Relaxed structures from a DFT study of H at the Σ5 (210)[001] symmetric tilt grain boundary in fcc Ir

They can include metastable forms and reference structures, such as a clean host or a free molecule. Learned potentials proposed many of the starting structures, and made any amorphous part.

A slab (HIr149), relaxed in r2SCAN with the first 25 atoms held:
150
Lattice="9.6125 4.2988 0 0 8.5976 0 0 0 38" pbc="T T F"
Ir 3.841 2.992 17.566
Ir 1.919 7.29 17.566
Ir 5.764 7.291 17.566
Ir 9.609 7.291 17.566
Ir 7.686 11.589 17.566
Ir 1.919 4.738 18.228
Ir 5.764 4.738 18.228
Ir 9.609 4.738 18.228
Ir 3.841 9.037 18.228
Ir 7.686 9.037 18.228
Ir 1.919 2.225 19.44
Ir 3.841 6.523 19.44
Ir 7.686 6.523 19.44
Ir 5.764 10.822 19.44
Ir 9.609 10.822 19.44
Ir 1.919 4.814 20.633
Ir 5.764 4.814 20.633
Ir 9.609 4.814 20.633
Ir 3.841 9.113 20.633
Ir 7.686 9.113 20.633
Ir 3.841 3.043 21.301
Ir 1.919 7.341 21.301
Ir 5.764 7.341 21.301
Ir 9.609 7.341 21.301
Ir 7.686 11.64 21.301
Ir -0.001 2.117 6.498
Ir 3.845 2.117 6.498
Ir 1.922 6.416 6.498
Ir 5.767 6.416 6.498
Ir 7.689 10.714 6.498
Ir 1.921 3.825 7.242
Ir 5.766 3.825 7.243
Ir 3.843 8.123 7.242
Ir 7.688 8.123 7.242
Ir 9.61 12.422 7.242
Ir 1.921 1.227 7.984
Ir 3.843 5.526 7.984
Ir 7.688 5.526 7.984
Ir 5.766 9.825 7.984
Ir 9.611 9.825 7.984
Ir 3.843 3.01 8.925
Ir 1.92 7.309 8.925
Ir 5.765 7.309 8.925
Ir 9.61 7.309 8.925
Ir 7.688 11.608 8.925
Ir 1.92 4.73 9.799
Ir 5.765 4.729 9.799
Ir 9.61 4.729 9.799
Ir 3.843 9.028 9.799
Ir 7.688 9.028 9.799
Ir 1.92 2.126 10.61
Ir 3.842 6.424 10.61
Ir 7.687 6.424 10.61
Ir 5.765 10.723 10.61
Ir 9.61 10.723 10.61
Ir 3.842 3.848 11.49
Ir 7.687 3.848 11.49
Ir 1.92 8.146 11.49
Ir 5.765 8.147 11.49
Ir 9.61 8.147 11.49
Ir 1.919 5.562 12.367
Ir 5.764 5.562 12.368
Ir 9.609 5.562 12.368
Ir 3.841 9.861 12.368
Ir 7.686 9.861 12.367
Ir 1.92 2.975 13.169
Ir 5.765 2.975 13.17
Ir 3.842 7.274 13.17
Ir 7.687 7.274 13.17
Ir 9.61 11.572 13.17
Ir 3.842 4.7 14.084
Ir 7.687 4.7 14.085
Ir 1.919 8.999 14.085
Ir 5.764 8.999 14.085
Ir 9.609 8.999 14.084
Ir 3.842 2.119 14.94
Ir 1.919 6.418 14.941
Ir 5.764 6.418 14.941
Ir 9.609 6.418 14.94
Ir 7.687 10.717 14.941
Ir 1.919 3.819 15.751
Ir 5.764 3.819 15.751
Ir 3.841 8.118 15.751
Ir 7.687 8.118 15.751
Ir 9.609 12.417 15.751
Ir 1.918 1.273 16.656
Ir 3.841 5.572 16.656
Ir 7.686 5.572 16.657
Ir 5.763 9.871 16.656
Ir 9.608 9.87 16.656
Ir 1.918 1.321 22.218
Ir 3.84 5.624 22.217
Ir 7.687 5.623 22.217
Ir 5.763 9.922 22.215
Ir 9.609 9.923 22.217
Ir 1.919 3.882 23.092
Ir 5.765 3.886 23.097
Ir 3.842 8.184 23.093
Ir 7.686 8.185 23.097
Ir 9.61 12.483 23.095
Ir 3.841 2.184 23.913
Ir 1.919 6.475 23.931
Ir 5.763 6.481 23.914
Ir 9.608 6.483 23.915
Ir 7.686 10.78 23.912
Ir 3.846 4.754 24.802
Ir 7.687 4.754 24.794
Ir 1.919 9.055 24.796
Ir 5.763 9.053 24.793
Ir 9.605 9.054 24.8
Ir 1.919 3.044 25.672
Ir 5.759 3.044 25.664
Ir 3.846 7.336 25.666
Ir 7.692 7.343 25.665
Ir 9.604 11.634 25.676
Ir 1.924 5.63 26.492
Ir 5.771 5.638 26.509
Ir 9.611 5.63 26.495
Ir 3.841 9.929 26.495
Ir 7.679 9.938 26.508
Ir 0.003 3.912 27.389
Ir 3.836 3.913 27.393
Ir 7.682 3.912 27.372
Ir 1.92 8.206 27.377
Ir 5.767 8.212 27.365
Ir 1.919 2.226 28.229
Ir 0.011 6.498 28.202
Ir 3.843 6.499 28.22
Ir 7.692 6.508 28.204
Ir 5.759 10.809 28.207
Ir 1.917 4.777 29.125
Ir 5.787 4.778 29.072
Ir 9.606 4.79 29.054
Ir 3.842 9.09 29.054
Ir 7.664 9.081 29.064
Ir 0.049 3.033 30.009
Ir 3.79 3.03 29.991
Ir 1.926 7.265 30.037
Ir 5.769 7.323 29.985
Ir 7.685 11.619 30.006
Ir 1.919 1.257 30.695
Ir 9.558 9.918 30.721
Ir 3.873 5.628 30.758
Ir 7.71 5.621 30.755
Ir 5.753 9.912 30.764
Ir 5.732 3.855 31.478
Ir 3.859 8.219 31.488
Ir 7.711 8.178 31.468
Ir 9.601 12.487 31.484
H 4.734 5.098 32.253

A slab (HIr149), relaxed in r2SCAN with the first 25 atoms held:
150
Lattice="9.6125 4.2988 0 0 8.5976 0 0 0 38" pbc="T T F"
Ir 3.841 2.992 17.566
Ir 1.919 7.29 17.566
Ir 5.764 7.291 17.566
Ir 9.609 7.291 17.566
Ir 7.686 11.589 17.566
Ir 1.919 4.738 18.228
Ir 5.764 4.738 18.228
Ir 9.609 4.738 18.228
Ir 3.841 9.037 18.228
Ir 7.686 9.037 18.228
Ir 1.919 2.225 19.44
Ir 3.841 6.523 19.44
Ir 7.686 6.523 19.44
Ir 5.764 10.822 19.44
Ir 9.609 10.822 19.44
Ir 1.919 4.814 20.633
Ir 5.764 4.814 20.633
Ir 9.609 4.814 20.633
Ir 3.841 9.113 20.633
Ir 7.686 9.113 20.633
Ir 3.841 3.043 21.301
Ir 1.919 7.341 21.301
Ir 5.764 7.341 21.301
Ir 9.609 7.341 21.301
Ir 7.686 11.64 21.301
Ir -0.001 2.116 6.498
Ir 3.845 2.116 6.498
Ir 1.922 6.414 6.498
Ir 5.767 6.415 6.498
Ir 7.689 10.713 6.498
Ir 1.921 3.824 7.243
Ir 5.766 3.824 7.243
Ir 3.843 8.123 7.243
Ir 7.688 8.123 7.243
Ir 9.611 12.421 7.243
Ir 1.921 1.226 7.984
Ir 3.843 5.525 7.984
Ir 7.688 5.525 7.984
Ir 5.766 9.824 7.984
Ir 9.611 9.824 7.984
Ir 3.843 3.009 8.925
Ir 1.92 7.308 8.925
Ir 5.765 7.308 8.925
Ir 9.611 7.308 8.925
Ir 7.688 11.607 8.925
Ir 1.92 4.729 9.799
Ir 5.765 4.729 9.799
Ir 9.61 4.729 9.799
Ir 3.843 9.027 9.799
Ir 7.688 9.027 9.799
Ir 1.92 2.125 10.61
Ir 3.843 6.423 10.61
Ir 7.688 6.423 10.61
Ir 5.765 10.722 10.61
Ir 9.61 10.722 10.61
Ir 3.842 3.847 11.49
Ir 7.687 3.847 11.49
Ir 1.92 8.146 11.49
Ir 5.765 8.146 11.49
Ir 9.61 8.146 11.49
Ir 1.919 5.561 12.367
Ir 5.764 5.561 12.368
Ir 9.609 5.561 12.368
Ir 3.841 9.86 12.367
Ir 7.686 9.86 12.368
Ir 1.92 2.974 13.169
Ir 5.765 2.974 13.17
Ir 3.842 7.273 13.17
Ir 7.687 7.273 13.17
Ir 9.61 11.572 13.17
Ir 3.842 4.7 14.084
Ir 7.687 4.7 14.085
Ir 1.919 8.999 14.085
Ir 5.764 8.998 14.085
Ir 9.609 8.998 14.085
Ir 3.842 2.119 14.94
Ir 1.92 6.417 14.941
Ir 5.764 6.418 14.941
Ir 9.609 6.418 14.941
Ir 7.687 10.716 14.941
Ir 1.919 3.819 15.751
Ir 5.764 3.819 15.751
Ir 3.841 8.117 15.751
Ir 7.687 8.118 15.751
Ir 9.609 12.416 15.751
Ir 1.918 1.272 16.656
Ir 3.841 5.572 16.656
Ir 7.686 5.572 16.657
Ir 5.763 9.87 16.657
Ir 9.608 9.87 16.656
Ir 1.92 1.321 22.218
Ir 3.84 5.625 22.217
Ir 7.687 5.623 22.215
Ir 5.763 9.922 22.217
Ir 9.61 9.922 22.217
Ir 1.92 3.882 23.092
Ir 5.765 3.886 23.097
Ir 3.842 8.184 23.095
Ir 7.687 8.186 23.097
Ir 9.61 12.483 23.093
Ir 3.842 2.185 23.915
Ir 1.919 6.475 23.931
Ir 5.764 6.482 23.912
Ir 9.609 6.483 23.914
Ir 7.686 10.779 23.914
Ir 3.847 4.754 24.8
Ir 7.689 4.754 24.793
Ir 1.921 9.054 24.796
Ir 5.764 9.053 24.794
Ir 9.606 9.054 24.802
Ir 1.919 3.044 25.671
Ir 5.759 3.044 25.665
Ir 3.847 7.335 25.675
Ir 7.692 7.342 25.664
Ir 9.605 11.635 25.667
Ir -0.001 1.331 26.494
Ir 1.916 5.63 26.492
Ir 5.774 5.639 26.507
Ir 3.842 9.928 26.496
Ir 7.682 9.937 26.509
Ir 0.004 3.912 27.392
Ir 3.838 3.911 27.389
Ir 7.686 3.913 27.365
Ir 1.919 8.206 27.377
Ir 5.771 8.21 27.372
Ir 1.922 2.226 28.229
Ir 3.831 6.497 28.2
Ir 7.694 6.509 28.208
Ir 5.762 10.807 28.203
Ir 9.611 10.798 28.221
Ir 1.922 4.776 29.124
Ir 5.789 4.781 29.064
Ir 9.609 4.791 29.054
Ir 3.846 9.089 29.054
Ir 7.665 9.078 29.071
Ir 0.052 3.03 29.99
Ir 3.793 3.033 30.011
Ir 1.919 7.266 30.035
Ir 5.77 7.321 30.006
Ir 7.686 11.621 29.986
Ir 1.924 1.257 30.694
Ir 3.896 5.618 30.72
Ir 7.7 5.614 30.764
Ir 5.744 9.919 30.755
Ir 9.585 9.928 30.758
Ir 5.746 3.879 31.468
Ir 3.854 8.188 31.485
Ir 7.725 8.154 31.477
Ir 9.598 12.518 31.488
H 8.721 9.398 32.25
